Relaxed structures from a DFT study of these cases:
- interstitial Cl in Al5Mo (R-3c)
- off-center Cl on Al's site in Al5Mo (R-3c)
- off-center Cl on Mo's site in Al5Mo (R-3c)

They can include metastable forms and reference structures, such as a clean host or a free molecule. Learned potentials proposed many of the starting structures, and made any amorphous part.

A periodic cell (Al160ClMo32), relaxed in r2SCAN:
193
Lattice="-9.8072 5.6622 8.7385 9.8072 5.6622 8.7385 0 11.3244 -8.7385" pbc="T T T"
Al 0 11.324 -4.508
Al -0.016 8.508 -4.427
Al -2.431 12.746 -4.427
Al 2.447 12.719 -4.427
Al -1.598 8.556 -2.185
Al 1.117 9.39 -2.185
Al -2.234 11.324 -2.185
Cl 0 11.324 -2.185
Al 3.196 11.324 -2.185
Al 1.117 13.259 -2.185
Al -1.598 14.093 -2.185
Al 0.728 6.881 -2.144
Al -4.212 12.915 -2.144
Al 3.484 14.177 -2.144
Al -0.004 2.826 -0.069
Al -2.454 7.067 -0.062
Al 2.458 7.099 -0.072
Al -4.888 11.308 -0.072
Al 4.914 11.328 -0.062
Al -7.358 15.577 -0.069
Al -2.46 15.578 -0.062
Al 2.43 15.566 -0.072
Al 7.362 15.571 -0.069
Mo -0.002 8.429 0.046
Mo -2.507 12.774 0.046
Mo 2.509 12.77 0.046
Al -0.02 5.629 0.079
Al -2.431 9.903 0.058
Al 2.447 9.93 0.058
Al 0 11.324 0.139
Al -0.016 14.141 0.058
Al -4.923 14.19 0.079
Al 4.943 14.155 0.079
Al -0.776 1.446 2.143
Al 8.943 15.592 2.143
Al -8.167 16.935 2.143
Al -3.295 2.875 2.187
Al 1.615 2.882 2.177
Al -0.856 4.213 2.182
Al 4.058 4.205 2.185
Al -3.234 5.662 2.185
Al 1.676 5.662 2.185
Al -5.749 7.123 2.189
Al -0.856 7.111 2.187
Al 4.058 7.12 2.185
Al -3.295 8.45 2.182
Al 1.615 8.443 2.193
Al 6.513 8.447 2.189
Al -5.67 9.912 2.185
Al -0.776 9.878 2.226
Al 4.137 9.908 2.182
Al -8.195 11.37 2.185
Al -3.303 11.367 2.193
Al 1.64 11.376 2.226
Al 6.52 11.355 2.185
Al -5.742 12.704 2.185
Al -0.865 12.719 2.226
Al 4.076 12.69 2.187
Al 8.965 12.696 2.187
Al -8.119 14.147 2.177
Al 6.587 14.139 2.182
Al -3.221 14.172 2.187
Al 1.688 14.164 2.193
Al -5.731 15.621 2.182
Al -0.842 15.615 2.182
Al 4.066 15.607 2.185
Al 1.612 16.941 2.185
Al 6.504 16.945 2.177
Al -3.287 16.956 2.185
Al 4.137 18.399 2.185
Mo -0.002 2.896 4.323
Al -4.909 5.669 4.307
Al -0.02 5.696 4.29
Al 4.904 5.66 4.305
Al -7.358 9.91 4.305
Al -2.464 9.913 4.317
Al 2.454 9.896 4.317
Al 7.352 9.901 4.307
Al 4.885 14.121 4.29
Al -4.864 14.156 4.29
Al 0.01 14.164 4.317
Mo -7.298 15.541 4.323
Mo 7.301 15.537 4.323
Al -2.443 18.403 4.307
Al 2.454 18.404 4.305
Al 2.458 4.225 4.441
Al -2.454 4.257 4.431
Mo -2.464 7.09 4.37
Mo 2.451 7.074 4.378
Al -4.909 8.499 4.424
Al -0.004 8.499 4.438
Al 4.902 8.486 4.424
Mo -4.907 11.327 4.378
Mo 0 11.324 4.388
Mo 4.899 11.308 4.37
Al -7.377 12.745 4.441
Al -2.445 12.74 4.438
Al 2.449 12.734 4.438
Al 7.347 12.733 4.431
Mo -2.435 15.575 4.37
Mo 2.456 15.572 4.378
Al -4.893 16.983 4.431
Al 0.007 16.989 4.424
Al 4.919 17.003 4.441
Al 5.731 4.277 6.538
Al 0.728 4.443 6.514
Al -6.517 5.714 6.549
Al 5.745 7.041 6.55
Al -6.582 8.491 6.55
Al 8.117 8.485 6.549
Al -8.968 9.885 6.538
Al -6.323 14.134 6.514
Al 5.595 15.396 6.514
Al 0.837 18.441 6.55
Al -1.6 19.774 6.549
Al 3.238 19.811 6.538
Al -4.144 4.282 6.552
Al -1.636 5.73 6.555
Al 3.306 5.726 6.554
Al -4.071 7.052 6.554
Al 0.839 7.101 6.57
Al -1.69 8.501 6.559
Al 3.225 8.496 6.558
Al -4.062 9.946 6.558
Al 5.736 9.935 6.554
Al 0.842 9.96 6.561
Al -6.501 11.261 6.554
Al -1.603 11.277 6.561
Al 3.29 11.272 6.559
Al 8.171 11.257 6.552
Al -4.077 12.709 6.57
Al 0.761 12.736 6.561
Al 5.663 12.705 6.555
Al -1.6 14.199 6.559
Al 3.238 14.162 6.57
Al -4.027 15.539 6.555
Al 0.837 15.532 6.558
Al -1.664 16.987 6.554
Al 3.195 16.987 6.554
Al -4.027 18.435 6.552
Mo -4.908 5.679 8.738
Mo -0.007 5.676 8.746
Mo 4.901 5.659 8.73
Al -4.905 8.501 8.684
Al -0.01 8.502 8.692
Al 4.898 8.488 8.684
Mo -7.357 9.913 8.73
Mo -2.45 9.915 8.739
Mo 2.445 9.908 8.739
Mo 7.344 9.897 8.738
Al -2.439 12.744 8.692
Al 2.449 12.727 8.692
Mo 4.895 14.142 8.746
Mo -4.888 14.155 8.746
Mo 0.004 14.151 8.739
Al 0.007 16.985 8.684
Mo -2.435 18.398 8.738
Mo 2.456 18.401 8.73
Al -7.353 7.091 8.791
Al -2.455 7.086 8.801
Al 2.45 7.077 8.803
Al 7.343 7.074 8.791
Al -4.903 11.327 8.803
Al 0 11.324 8.805
Al 4.899 11.318 8.801
Al -2.443 15.57 8.801
Al 2.454 15.57 8.803
Al 0.01 19.809 8.791
Al -5.67 7.078 10.926
Al -0.764 7.08 10.927
Al -3.294 8.54 10.919
Al 1.61 8.536 10.923
Al -0.842 9.865 10.923
Al 4.058 9.864 10.919
Al -3.22 11.324 10.923
Al 1.685 11.324 10.923
Al -0.842 12.783 10.923
Al 1.61 14.113 10.923
Al -0.764 15.569 10.919
Al 0 11.324 13.042
Mo -4.888 8.494 13.101
Mo 0.004 8.498 13.108
Mo 4.895 8.507 13.101
Mo -2.45 12.734 13.108
Mo 2.445 12.741 13.108
Mo -0.007 16.973 13.101
Al -2.439 9.905 13.154
Al 2.449 9.922 13.154
Al -0.01 14.146 13.154
Al 0.761 9.913 15.286
Al -1.603 11.371 15.286
Al 0.842 12.689 15.286
Mo 0 11.324 17.459

A periodic cell (Al159ClMo32), relaxed in r2SCAN:
192
Lattice="-9.8072 5.6622 8.7385 9.8072 5.6622 8.7385 0 11.3244 -8.7385" pbc="T T T"
Al -0.759 12.73 -6.559
Al 0.008 8.489 -4.468
Al -2.448 12.737 -4.423
Al 2.445 12.724 -4.435
Mo 4.91 14.158 -4.362
Mo -2.466 9.914 -4.35
Al -0.006 11.309 -4.318
Al 0.77 7.08 -2.193
Al -1.606 8.535 -2.19
Al -4.058 9.864 -2.18
Al 0.842 9.862 -2.19
Al -1.682 11.323 -2.181
Al 3.217 11.318 -2.181
Al -4.064 12.774 -2.179
Al 0.836 12.775 -2.19
Al 5.707 12.769 -2.181
Al -1.61 14.11 -2.184
Al 3.27 14.107 -2.192
Al -4.135 15.57 -2.179
Al -0.006 2.844 -0.06
Al -2.451 7.079 -0.063
Al 2.449 7.075 -0.063
Al 0.003 11.321 -0.062
Al -2.443 15.57 -0.057
Al 2.444 15.571 -0.058
Mo 2.451 4.243 0
Mo -4.899 8.484 0.001
Mo 0.001 8.489 -0.003
Mo 4.9 8.486 0.003
Al -4.894 11.323 -0.049
Al 4.896 11.319 -0.048
Mo -7.238 12.686 0.002
Mo -2.44 12.74 0.006
Mo 2.44 12.74 0.003
Mo 7.235 12.682 0.009
Al -7.247 15.57 -0.048
Al 7.24 15.601 -0.049
Mo 9.798 16.981 0.001
Al -0.001 5.665 0.061
Al -2.451 9.906 0.063
Al 2.451 9.908 0.062
Al -4.867 14.14 0.072
Al 4.868 14.147 0.065
Al 0.002 14.153 0.06
Al -8.13 14.17 2.135
Al -3.291 2.873 2.188
Al 1.612 2.866 2.185
Al -0.843 4.203 2.186
Al 4.061 4.201 2.186
Al -3.217 5.665 2.181
Al 1.682 5.658 2.184
Al -5.748 7.127 2.186
Al -0.842 7.121 2.184
Al 4.057 7.12 2.185
Al -3.296 8.449 2.187
Al 1.611 8.448 2.182
Al 6.508 8.451 2.188
Al -5.676 9.918 2.185
Al -0.767 9.909 2.184
Al 4.131 9.905 2.189
Al -8.2 11.401 2.171
Al -3.284 11.365 2.192
Al 1.611 11.368 2.188
Al 6.514 11.363 2.198
Al -5.727 12.704 2.202
Al -0.834 12.694 2.188
Al 4.069 12.698 2.19
Al -3.203 14.154 2.201
Al 1.685 14.155 2.19
Al 6.614 14.15 2.175
Al -5.724 15.603 2.205
Al -0.838 15.615 2.187
Al 4.058 15.612 2.194
Al 8.921 15.584 2.188
Al -8.213 16.891 2.179
Al -3.289 16.937 2.186
Al 1.61 16.941 2.185
Al 6.501 16.95 2.202
Al -5.669 18.394 2.191
Al -4.891 5.667 4.307
Al -0.002 5.662 4.31
Al 4.897 5.665 4.307
Al -7.355 9.917 4.301
Al -2.45 9.908 4.312
Al 2.45 9.908 4.311
Al 7.356 9.906 4.308
Al -4.892 14.156 4.323
Al 0 14.154 4.312
Al 4.908 14.153 4.304
Al -2.461 18.397 4.291
Al 2.464 18.4 4.29
Mo -4.901 2.833 4.374
Mo -0.002 2.828 4.364
Al -2.451 4.244 4.432
Al 2.449 4.242 4.427
Mo -2.45 7.077 4.368
Mo 2.447 7.076 4.367
Mo 7.352 7.075 4.371
Al -4.906 8.495 4.43
Al 0 8.494 4.43
Al 4.9 8.492 4.431
Mo -4.897 11.321 4.375
Mo 0.001 11.323 4.371
Mo 4.9 11.319 4.374
Mo 9.806 11.321 4.37
Al -2.444 12.74 4.438
Al 2.452 12.74 4.431
Al 7.376 12.743 4.415
Al -7.357 12.754 4.42
Mo -7.342 15.569 4.381
Mo -2.444 15.578 4.383
Mo 2.45 15.576 4.378
Al -4.906 16.979 4.439
Al -0.009 16.978 4.417
Al 4.909 16.984 4.437
Mo 0.005 19.824 4.382
Al 8.186 5.703 6.543
Al -8.966 9.953 6.549
Al 5.681 12.742 6.545
Al 3.301 14.189 6.549
Al 0.876 18.379 6.51
Al -1.676 19.779 6.511
Al 0.762 4.245 6.551
Al 5.641 4.247 6.55
Al -6.497 5.719 6.552
Al -1.611 5.704 6.554
Al 3.277 5.708 6.553
Al -4.052 7.04 6.556
Al 0.835 7.035 6.552
Al 5.736 7.032 6.557
Al -8.968 7.058 6.562
Al -6.59 8.495 6.554
Al -1.681 8.494 6.553
Al 3.215 8.492 6.552
Al 8.116 8.49 6.554
Al 5.745 9.949 6.553
Al -4.06 9.953 6.554
Al 0.841 9.954 6.554
Al -6.515 11.284 6.551
Al -1.61 11.283 6.555
Al 3.294 11.282 6.554
Al 8.195 11.282 6.55
Al -4.133 12.743 6.556
Al 0.767 12.74 6.556
Al -6.509 14.197 6.556
Al -1.608 14.211 6.561
Al -4.055 15.544 6.566
Al 0.848 15.52 6.554
Al -1.687 17.015 6.568
Al 3.257 16.959 6.56
Al 3.292 19.758 6.554
Cl -0.049 20.205 8.32
Mo -4.885 5.667 8.745
Mo 0 5.664 8.738
Mo 4.877 5.669 8.742
Al -4.902 8.492 8.679
Al 0 8.496 8.684
Al 4.897 8.496 8.677
Mo -2.452 9.909 8.734
Mo 2.452 9.91 8.732
Mo 7.354 9.907 8.738
Al -2.453 12.745 8.678
Al 2.452 12.745 8.679
Mo 0.002 14.164 8.739
Al 0.009 17.003 8.666
Al -7.351 7.071 8.806
Al -2.444 7.079 8.799
Al 2.444 7.081 8.798
Al 7.348 7.082 8.799
Al -4.906 11.322 8.799
Al -0.002 11.328 8.798
Al 4.904 11.329 8.796
Al -2.46 15.574 8.807
Al 2.46 15.569 8.801
Al -0.801 18.403 10.849
Al -0.76 7.08 10.925
Al 4.136 7.08 10.921
Al -3.296 8.539 10.918
Al 1.605 8.544 10.919
Al -0.845 9.862 10.918
Al 4.07 9.867 10.912
Al -3.218 11.33 10.917
Al 1.689 11.331 10.914
Al -0.848 12.804 10.913
Al 1.608 14.121 10.926
Al -0.767 15.599 10.919
Al -0.009 11.346 13.015
Al -2.458 9.923 13.143
Al 2.495 9.909 13.119
Mo 2.445 12.734 13.113
Al -0.006 14.166 13.165
Al 0.87 9.982 15.172

A periodic cell (Al159ClMo32), relaxed in r2SCAN:
192
Lattice="-9.8072 5.6622 8.7385 9.8072 5.6622 8.7385 0 11.3244 -8.7385" pbc="T T T"
Al 1.585 11.273 -6.528
Al -0.775 12.727 -6.544
Al -0.012 8.5 -4.433
Al -2.435 12.679 -4.381
Al 2.45 12.728 -4.433
Al -0.036 11.284 -4.279
Al 0.836 4.284 -2.184
Al -1.614 5.634 -2.186
Al 0.755 7.058 -2.188
Al -1.595 8.653 -2.198
Al 0.946 9.765 -2.213
Al -3.996 9.894 -2.208
Al 3.215 11.321 -2.195
Al -4.085 12.792 -2.19
Al 0.893 12.819 -2.218
Al 3.304 14.108 -2.19
Al -1.646 14.174 -2.191
Cl -1.263 11.657 -1.554
Al -0.004 2.827 -0.056
Al -2.452 7.07 -0.074
Al 2.451 7.062 -0.064
Al -4.896 11.33 -0.076
Al 4.913 11.325 -0.065
Al -7.362 15.576 -0.058
Al 2.447 15.574 -0.065
Al 7.353 15.569 -0.073
Mo -2.453 4.242 0.004
Mo 2.449 4.244 0.002
Mo 0.006 8.491 0.005
Al 0.238 11.199 0.035
Mo 2.437 12.729 0.003
Al -2.478 15.596 -0.044
Al -0.004 5.657 0.062
Al -2.492 9.84 0.106
Al 2.528 9.861 0.059
Mo -2.543 12.824 0.07
Al -4.918 14.175 0.074
Al -0.005 14.188 0.069
Al 4.899 14.157 0.055
Al -3.281 2.857 2.209
Al 1.602 2.872 2.19
Al -0.847 4.201 2.189
Al 4.056 4.202 2.185
Al -3.227 5.654 2.185
Al 1.676 5.661 2.186
Al -0.855 7.124 2.184
Al 4.059 7.115 2.184
Al -3.312 8.429 2.201
Al 1.605 8.45 2.19
Al -5.674 9.915 2.178
Al -0.779 9.921 2.182
Al 4.156 9.9 2.196
Al -8.195 11.368 2.18
Al -3.299 11.38 2.193
Al 1.678 11.364 2.244
Al 6.519 11.363 2.184
Al -5.733 12.705 2.179
Al -0.822 12.694 2.163
Al 4.075 12.702 2.179
Al 8.963 12.703 2.183
Al -8.122 14.145 2.18
Al 6.582 14.144 2.165
Al -3.232 14.188 2.218
Al 1.695 14.155 2.188
Al -5.748 15.625 2.185
Al -0.85 15.619 2.189
Al 4.073 15.611 2.188
Al 8.967 15.605 2.171
Al 1.609 16.942 2.181
Al 6.509 16.944 2.169
Al -3.298 16.962 2.19
Al -5.679 18.4 2.192
Al 4.132 18.397 2.185
Al -4.912 5.668 4.305
Al -0.013 5.662 4.306
Al 4.902 5.661 4.307
Al -7.356 9.908 4.306
Al -2.454 9.908 4.306
Al 2.458 9.893 4.326
Al 7.356 9.914 4.311
Al -4.903 14.153 4.311
Al 0.002 14.153 4.303
Al 4.905 14.154 4.307
Mo -7.304 15.542 4.344
Mo 7.314 15.507 4.274
Al -2.448 18.406 4.308
Al 2.453 18.399 4.306
Mo -0.014 2.833 4.374
Mo 4.908 2.838 4.368
Al 2.445 4.242 4.428
Al -2.471 4.255 4.422
Mo -2.459 7.083 4.369
Mo 2.449 7.075 4.371
Mo 7.354 7.078 4.37
Al -4.913 8.496 4.433
Al -0.008 8.495 4.429
Al 4.907 8.489 4.433
Mo -4.901 11.319 4.366
Mo 0.001 11.32 4.369
Mo 4.9 11.317 4.367
Al -7.356 12.736 4.424
Al -2.445 12.743 4.432
Al 7.354 12.746 4.433
Al 2.462 12.751 4.445
Mo -2.445 15.58 4.377
Mo 2.44 15.568 4.361
Al -4.895 16.986 4.429
Al 0.001 16.988 4.43
Al 4.918 16.974 4.427
Al 5.672 4.249 6.548
Al 0.758 4.264 6.549
Al -1.622 5.711 6.549
Al -6.514 11.276 6.549
Al 5.68 12.751 6.548
Al -6.474 14.174 6.536
Al 3.318 14.22 6.549
Al 3.23 16.989 6.544
Al -4.059 18.446 6.55
Al -4.149 4.256 6.551
Al -6.521 5.706 6.554
Al 3.292 5.705 6.551
Al 8.199 5.708 6.551
Al -4.069 7.039 6.553
Al 0.836 7.041 6.553
Al 5.748 7.035 6.557
Al -6.594 8.489 6.559
Al -1.686 8.495 6.554
Al 3.222 8.489 6.561
Al 8.123 8.499 6.554
Al -4.062 9.948 6.553
Al 0.844 9.953 6.554
Al 5.746 9.956 6.556
Al -1.607 11.279 6.552
Al 3.299 11.285 6.557
Al -4.123 12.729 6.553
Al 0.773 12.742 6.551
Al -1.604 14.199 6.554
Al -4.057 15.525 6.551
Al 0.849 15.527 6.552
Al -1.679 16.987 6.554
Al 0.847 18.443 6.551
Al -1.607 19.775 6.552
Al 3.29 19.775 6.553
Mo -4.912 5.678 8.739
Mo -0.007 5.67 8.738
Mo 4.894 5.66 8.731
Mo 9.806 5.662 8.737
Al -4.909 8.494 8.68
Al -0.002 8.497 8.678
Al 4.907 8.493 8.683
Mo -2.453 9.91 8.737
Mo 2.45 9.909 8.739
Al -2.446 12.738 8.679
Al 2.452 12.746 8.671
Mo -4.893 14.146 8.739
Mo 4.89 14.146 8.741
Mo -0.001 14.153 8.736
Al 0.004 16.984 8.675
Mo -2.453 18.396 8.731
Mo 2.449 18.401 8.736
Al -7.363 7.072 8.81
Al -2.456 7.085 8.798
Al 2.449 7.078 8.8
Al 7.355 7.078 8.801
Al -4.902 11.319 8.798
Al 0.002 11.326 8.798
Al 4.903 11.324 8.799
Al -2.447 15.569 8.799
Al 2.456 15.575 8.793
Al 0.003 19.812 8.798
Al -0.767 7.083 10.922
Al -3.298 8.54 10.922
Al 1.609 8.537 10.923
Al -0.843 9.866 10.921
Al 4.064 9.863 10.921
Al -3.22 11.326 10.922
Al 1.682 11.325 10.921
Al -0.84 12.783 10.924
Al 4.053 12.781 10.918
Al -3.287 14.11 10.925
Al 1.609 14.115 10.919
Al -0.764 15.571 10.92
Al 0 11.324 13.047
Mo -0.003 8.494 13.107
Mo 4.88 8.502 13.1
Mo 2.448 12.742 13.106
Mo -0.001 16.981 13.103
Al -2.451 9.91 13.165
Al 2.449 9.908 13.167
Al -0.002 14.157 13.166
Al 0.767 9.908 15.292
Al 0.838 12.698 15.293

A periodic cell (Al159ClMo32), relaxed in r2SCAN:
192
Lattice="-9.8072 5.6622 8.7385 9.8072 5.6622 8.7385 0 11.3244 -8.7385" pbc="T T T"
Al -0.769 12.723 -6.567
Al -2.452 12.79 -4.487
Mo 0.002 5.669 -4.371
Al 0.014 8.511 -4.435
Al 2.455 12.737 -4.428
Mo -4.879 14.131 -4.354
Mo -0.029 14.118 -4.36
Al 0.053 11.312 -4.335
Cl -2.158 11.12 -2.476
Al 0.841 4.29 -2.184
Al 0.793 7.07 -2.183
Al -1.59 8.431 -2.223
Al 3.283 8.548 -2.181
Al 0.855 9.889 -2.174
Al 3.227 11.327 -2.183
Al 0.826 12.745 -2.181
Al 5.745 12.785 -2.187
Al -6.506 14.116 -2.177
Al 3.274 14.103 -2.185
Al 0.758 15.55 -2.18
Al -4.06 12.814 -2.11
Al -1.615 14.077 -2.135
Al -0.002 2.83 -0.059
Al -2.456 7.078 -0.063
Al 2.446 7.083 -0.057
Al 4.902 11.322 -0.066
Al -0.082 11.359 -0.103
Al -7.351 15.577 -0.059
Al 2.444 15.568 -0.061
Al 7.352 15.563 -0.079
Mo 2.448 4.247 0.001
Mo -4.88 8.512 -0.028
Mo -0.032 8.505 -0.02
Mo 4.896 8.493 -0.001
Al -4.855 11.356 -0.047
Mo -7.348 12.738 -0.005
Mo 2.473 12.756 0.009
Al 4.885 14.153 0.046
Al -2.46 15.593 -0.038
Al -0.009 5.663 0.059
Al 2.426 9.925 0.056
Al -2.446 9.955 0.063
Al -0.011 14.132 0.073
Al -4.905 14.199 0.098
Mo -2.489 12.875 0.169
Al 6.558 14.118 2.131
Al 1.599 2.871 2.19
Al -0.849 4.192 2.186
Al 4.053 4.205 2.187
Al -3.215 5.666 2.183
Al 1.677 5.662 2.184
Al -5.732 7.13 2.18
Al -0.845 7.124 2.181
Al 4.054 7.122 2.184
Al 6.507 8.448 2.183
Al -3.281 8.462 2.178
Al 1.596 8.452 2.176
Al -5.659 9.922 2.182
Al -0.778 9.92 2.189
Al 4.121 9.909 2.174
Al 6.508 11.346 2.169
Al -8.186 11.376 2.183
Al -3.287 11.387 2.23
Al 1.576 11.372 2.152
Al -5.712 12.708 2.182
Al -0.838 12.715 2.223
Al 4.046 12.683 2.169
Al 8.962 12.705 2.181
Al -8.108 14.149 2.18
Al -3.231 14.19 2.239
Al 1.679 14.165 2.189
Al -5.745 15.629 2.2
Al -0.848 15.599 2.187
Al 4.06 15.609 2.174
Al 8.965 15.599 2.162
Al -8.192 16.937 2.184
Al 1.608 16.939 2.189
Al 6.51 16.926 2.168
Al -3.295 16.966 2.198
Al -0.763 18.403 2.19
Al -4.896 5.663 4.313
Al -0.008 5.656 4.31
Al 4.899 5.663 4.306
Al -7.351 9.912 4.31
Al -2.451 9.909 4.322
Al 2.442 9.91 4.297
Al 7.357 9.9 4.304
Al 4.882 14.13 4.27
Al -4.914 14.158 4.319
Al 0.005 14.168 4.316
Mo 7.338 15.482 4.268
Al -2.446 18.409 4.312
Al 2.458 18.401 4.31
Mo 4.896 2.836 4.372
Al -2.449 4.247 4.443
Al 2.44 4.245 4.432
Mo -7.349 7.078 4.367
Mo -2.451 7.081 4.368
Mo 2.446 7.076 4.366
Al -4.9 8.497 4.425
Al -0.003 8.492 4.427
Al 4.897 8.493 4.424
Mo -4.908 11.322 4.389
Mo 0.001 11.322 4.379
Mo 4.897 11.313 4.357
Al -7.346 12.743 4.428
Al 2.439 12.725 4.419
Al 7.341 12.71 4.39
Mo -7.324 15.562 4.36
Mo -2.448 15.589 4.388
Mo 2.448 15.57 4.374
Al -4.898 16.991 4.437
Al 0.004 16.992 4.433
Al 4.89 16.98 4.4
Al -2.454 12.75 4.459
Al 5.663 4.247 6.546
Al 5.745 7.035 6.547
Al 3.214 8.49 6.549
Al 5.744 9.945 6.549
Al 3.296 11.274 6.549
Al 5.679 12.728 6.536
Al 3.256 14.169 6.548
Al 5.619 15.484 6.488
Al -1.602 19.775 6.549
Al -4.125 4.262 6.567
Al -6.506 5.711 6.555
Al -1.614 5.695 6.56
Al 3.288 5.701 6.551
Al -8.962 7.036 6.551
Al -4.061 7.042 6.556
Al 0.835 7.024 6.55
Al -6.583 8.496 6.554
Al -1.68 8.487 6.558
Al 8.124 8.489 6.552
Al -4.06 9.95 6.562
Al 0.841 9.948 6.555
Al -6.513 11.283 6.559
Al -1.61 11.277 6.564
Al 8.195 11.271 6.551
Al -4.142 12.74 6.566
Al 0.763 12.735 6.556
Al -1.606 14.203 6.565
Al -4.064 15.529 6.557
Al 0.843 15.534 6.558
Al -1.68 16.989 6.556
Al 3.231 16.985 6.555
Al 0.849 18.445 6.553
Mo 0.004 5.667 8.746
Mo 4.903 5.661 8.726
Al -4.908 8.496 8.682
Al 0.004 8.49 8.68
Al 4.899 8.491 8.673
Mo -2.45 9.91 8.744
Mo 2.455 9.908 8.738
Mo 7.354 9.902 8.734
Al -2.451 12.739 8.683
Al 2.458 12.736 8.682
Mo 0.008 14.152 8.739
Al 0.008 16.984 8.679
Mo -2.448 18.388 8.722
Mo -4.911 5.689 8.751
Al -7.358 7.082 8.801
Al -2.451 7.082 8.802
Al 2.449 7.072 8.795
Al 7.353 7.074 8.792
Al -4.906 11.324 8.805
Al 0.004 11.322 8.804
Al 4.909 11.324 8.791
Al -2.447 15.567 8.798
Al 2.472 15.578 8.799
Al 0.009 19.812 8.795
Al -5.68 7.082 10.93
Al 4.136 7.077 10.915
Al -3.299 8.538 10.925
Al 1.611 8.536 10.922
Al 6.505 8.547 10.9
Al -0.842 9.864 10.925
Al 4.068 9.863 10.927
Al -3.217 11.324 10.925
Al 1.691 11.325 10.925
Al -0.84 12.785 10.923
Al 1.616 14.115 10.923
Al -0.757 15.574 10.92
Al 0.006 11.326 13.044
Mo 0.009 8.499 13.11
Mo -2.45 12.741 13.105
Al -2.452 9.91 13.167
Al 2.462 9.907 13.171
Al 0.006 14.158 13.167
Al 0.773 9.911 15.291
Al -1.607 11.368 15.285
Mo 0.001 11.323 17.467
